Relaxed structures from a DFT study of the reaction B2H6(g) → BH3* + BH3(g) (dissociative adsorption; one BH3 stays on the Si atom) at the two atoms of one dimer (bare Si and bare Ge) on otherwise H-covered Si(001)-2×1

They can include metastable forms and reference structures, such as a clean host or a free molecule. Learned potentials proposed many of the starting structures, and made any amorphous part.

A slab (BGeH49Si111), relaxed in r2SCAN+rVV10 with the first 64 atoms held:
162
Lattice="15.3748 0 0 0 15.3748 0 0 0 25" pbc="T T F"
H 1.922 0.789 6
H 5.766 0.789 6
H 9.609 0.789 6
H 13.453 0.789 6
H 1.922 3.055 6
H 5.766 3.055 6
H 9.609 3.055 6
H 13.453 3.055 6
H 1.922 4.633 6
H 5.766 4.633 6
H 9.609 4.633 6
H 13.453 4.633 6
H 1.922 6.899 6
H 5.766 6.899 6
H 9.609 6.899 6
H 13.453 6.899 6
H 1.922 8.476 6
H 5.766 8.476 6
H 9.609 8.476 6
H 13.453 8.476 6
H 1.922 10.742 6
H 5.766 10.742 6
H 9.609 10.742 6
H 13.453 10.742 6
H 1.922 12.32 6
H 5.766 12.32 6
H 9.609 12.32 6
H 13.453 12.32 6
H 1.922 14.586 6
H 5.766 14.586 6
H 9.609 14.586 6
H 13.453 14.586 6
Si 1.922 1.922 6.968
Si 5.766 1.922 6.968
Si 9.609 1.922 6.968
Si 13.453 1.922 6.968
Si 1.922 5.766 6.968
Si 5.766 5.766 6.968
Si 9.609 5.766 6.968
Si 13.453 5.766 6.968
Si 1.922 9.609 6.968
Si 5.766 9.609 6.968
Si 9.609 9.609 6.968
Si 13.453 9.609 6.968
Si 1.922 13.453 6.968
Si 5.766 13.453 6.968
Si 9.609 13.453 6.968
Si 13.453 13.453 6.968
Si 0 1.922 8.327
Si 3.844 1.922 8.327
Si 7.687 1.922 8.327
Si 11.531 1.922 8.327
Si 0 5.766 8.327
Si 3.844 5.766 8.327
Si 7.687 5.766 8.327
Si 11.531 5.766 8.327
Si 0 9.609 8.327
Si 3.844 9.609 8.327
Si 7.687 9.609 8.327
Si 11.531 9.609 8.327
Si 0 13.453 8.327
Si 3.844 13.453 8.327
Si 7.687 13.453 8.327
Si 11.531 13.453 8.327
Si 3.877 0 9.685
Si 7.655 0 9.685
Si 11.564 0 9.685
Si 15.343 0 9.683
Si 3.874 3.844 9.684
Si 7.649 3.841 9.678
Si 11.568 3.841 9.678
Si 15.341 3.844 9.685
Si 3.879 7.687 9.688
Si 7.663 7.687 9.691
Si 11.561 7.687 9.69
Si 15.338 7.687 9.688
Si 3.875 11.531 9.684
Si 7.649 11.534 9.677
Si 11.568 11.533 9.679
Si 15.341 11.531 9.685
Si 9.608 3.833 10.936
Si 9.608 11.542 10.936
Si 1.922 0 10.958
Si 9.609 0 10.96
Si 1.921 3.844 10.959
Si 1.921 7.687 10.96
Si 9.613 7.687 10.98
Si 1.921 11.53 10.959
Si 5.767 0 11.127
Si 13.454 0 11.124
Si 5.764 3.842 11.124
Si 13.452 3.845 11.127
Si 5.772 7.687 11.131
Si 13.449 7.687 11.136
Si 5.764 11.533 11.124
Si 13.452 11.53 11.127
Si 1.922 1.922 12.274
Si 9.61 1.925 12.27
Si 9.621 5.737 12.267
Si 1.92 5.766 12.276
Si 1.921 9.609 12.276
Si 9.621 9.638 12.267
Si 1.922 13.453 12.274
Si 9.61 13.45 12.27
Si 5.766 1.923 12.529
Si 13.455 1.921 12.526
Si 5.763 5.761 12.53
Si 13.446 5.762 12.538
Si 5.763 9.614 12.53
Si 13.446 9.613 12.538
Si 5.766 13.452 12.529
Si 13.455 13.454 12.526
Si 0.11 1.922 13.768
Si 3.734 1.922 13.768
Si 7.8 1.922 13.766
Si 11.423 1.918 13.763
Si 7.803 5.709 13.761
Si 11.411 5.736 13.778
Si 0.108 5.765 13.771
Si 3.733 5.765 13.771
Si 0.108 9.609 13.771
Si 3.733 9.61 13.771
Si 11.412 9.638 13.778
Si 7.803 9.666 13.761
Si 0.11 13.453 13.768
Si 3.734 13.453 13.768
Si 7.799 13.453 13.766
Si 11.423 13.457 13.763
Si 8.546 7.688 14.749
Si 0.718 0 14.987
Si 3.126 0 14.988
Si 8.408 0 14.983
Si 10.816 0 14.981
Si 0.717 3.843 14.989
Si 3.125 3.842 14.99
Si 8.424 3.819 15.016
Si 10.828 3.822 15.007
Si 0.717 7.687 14.991
Si 3.126 7.687 14.99
Si 0.717 11.531 14.989
Si 3.125 11.533 14.99
Si 8.424 11.556 15.016
Si 10.828 11.552 15.007
Ge 10.968 7.687 15.091
H 8.27 7.687 16.331
H 0.183 0 16.381
H 3.662 0 16.381
H 7.872 -0.001 16.376
H 11.352 0 16.374
H 0.182 3.841 16.383
H 3.662 3.842 16.383
H 7.869 3.825 16.401
H 11.37 3.814 16.398
H 0.184 7.687 16.385
H 3.663 7.687 16.383
H 0.182 11.533 16.383
H 3.662 11.533 16.383
H 7.869 11.549 16.401
H 11.369 11.561 16.398
B 9.629 7.691 16.718
H 9.624 6.649 17.304
H 9.622 8.736 17.297

A slab (BGeH49Si111), relaxed in r2SCAN+rVV10 with the first 64 atoms held:
162
Lattice="15.3748 0 0 0 15.3748 0 0 0 25" pbc="T T F"
H 1.922 0.789 6
H 5.766 0.789 6
H 9.609 0.789 6
H 13.453 0.789 6
H 1.922 3.055 6
H 5.766 3.055 6
H 9.609 3.055 6
H 13.453 3.055 6
H 1.922 4.633 6
H 5.766 4.633 6
H 9.609 4.633 6
H 13.453 4.633 6
H 1.922 6.899 6
H 5.766 6.899 6
H 9.609 6.899 6
H 13.453 6.899 6
H 1.922 8.476 6
H 5.766 8.476 6
H 9.609 8.476 6
H 13.453 8.476 6
H 1.922 10.742 6
H 5.766 10.742 6
H 9.609 10.742 6
H 13.453 10.742 6
H 1.922 12.32 6
H 5.766 12.32 6
H 9.609 12.32 6
H 13.453 12.32 6
H 1.922 14.586 6
H 5.766 14.586 6
H 9.609 14.586 6
H 13.453 14.586 6
Si 1.922 1.922 6.968
Si 5.766 1.922 6.968
Si 9.609 1.922 6.968
Si 13.453 1.922 6.968
Si 1.922 5.766 6.968
Si 5.766 5.766 6.968
Si 9.609 5.766 6.968
Si 13.453 5.766 6.968
Si 1.922 9.609 6.968
Si 5.766 9.609 6.968
Si 9.609 9.609 6.968
Si 13.453 9.609 6.968
Si 1.922 13.453 6.968
Si 5.766 13.453 6.968
Si 9.609 13.453 6.968
Si 13.453 13.453 6.968
Si 0 1.922 8.327
Si 3.844 1.922 8.327
Si 7.687 1.922 8.327
Si 11.531 1.922 8.327
Si 0 5.766 8.327
Si 3.844 5.766 8.327
Si 7.687 5.766 8.327
Si 11.531 5.766 8.327
Si 0 9.609 8.327
Si 3.844 9.609 8.327
Si 7.687 9.609 8.327
Si 11.531 9.609 8.327
Si 0 13.453 8.327
Si 3.844 13.453 8.327
Si 7.687 13.453 8.327
Si 11.531 13.453 8.327
Si 7.657 0 9.683
Si 15.348 -0.001 9.68
Si 3.862 3.841 9.681
Si 7.648 3.845 9.684
Si 15.329 3.844 9.684
Si 11.539 3.855 9.704
Si 3.874 7.684 9.685
Si 7.659 7.686 9.686
Si 11.57 7.681 9.687
Si 15.34 7.687 9.684
Si 3.879 11.531 9.683
Si 7.659 11.532 9.682
Si 11.581 11.536 9.673
Si 15.346 11.53 9.685
Si 3.88 15.373 9.685
Si 11.571 15.373 9.68
Si 9.616 0.011 10.948
Si 9.628 11.563 10.931
Si 1.91 3.839 10.957
Si 9.573 3.889 11.002
Si 1.92 7.684 10.96
Si 9.612 7.71 10.964
Si 1.927 11.526 10.959
Si 1.926 15.371 10.958
Si 5.753 3.821 11.113
Si 13.441 3.848 11.131
Si 5.769 7.679 11.123
Si 13.458 7.684 11.132
Si 5.769 11.524 11.123
Si 13.46 11.524 11.127
Si 5.77 15.364 11.128
Si 13.462 15.371 11.118
Si 9.681 9.652 12.237
Si 1.924 1.917 12.274
Si 9.62 1.928 12.264
Si 1.909 5.76 12.273
Si 1.929 9.605 12.278
Si 1.928 13.448 12.274
Si 9.624 13.466 12.268
Si 9.624 5.835 12.356
Si 5.766 1.91 12.53
Si 13.461 1.915 12.516
Si 5.73 5.739 12.505
Si 13.432 5.764 12.541
Si 5.762 9.598 12.521
Si 13.444 9.605 12.532
Si 5.774 13.441 12.532
Si 13.462 13.451 12.519
Si 7.84 9.647 13.675
Si 0.111 1.916 13.766
Si 3.735 1.916 13.77
Si 7.811 1.878 13.751
Si 11.437 1.912 13.754
Si 7.71 5.677 13.845
Si 0.096 5.761 13.767
Si 3.717 5.757 13.77
Si 11.432 5.832 13.836
Si 11.432 9.539 13.793
Si 0.107 9.605 13.76
Si 3.738 9.598 13.78
Si 0.114 13.447 13.765
Si 3.74 13.445 13.769
Si 7.813 13.429 13.764
Si 11.437 13.447 13.76
Si 8.715 7.752 14.732
Si 0.711 3.84 14.986
Si 3.119 3.835 14.99
Si 8.47 3.759 14.992
Si 10.871 3.841 14.97
Si 0.705 7.684 14.984
Si 3.11 7.677 14.993
Si 0.718 11.523 14.984
Si 3.127 11.525 14.99
Si 8.46 11.511 14.976
Si 10.865 11.507 14.963
Si 8.424 15.346 14.986
Si 0.72 15.369 14.986
Si 3.128 15.367 14.988
Si 10.831 15.367 14.979
H 6.038 7.514 15.203
Ge 11.056 7.695 15.395
B 6.975 6.861 15.551
H 7.821 7.614 16.168
H 6.827 5.96 16.32
H 11.366 0.002 16.373
H 0.176 3.834 16.38
H 3.658 3.842 16.382
H 7.926 3.758 16.38
H 11.374 3.808 16.376
H 0.167 7.687 16.376
H 3.63 7.668 16.391
H 0.183 11.526 16.378
H 3.661 11.529 16.384
H 7.893 11.47 16.357
H 11.378 11.533 16.366
H 0.185 15.368 16.379
H 3.664 15.371 16.382
H 7.883 15.363 16.378
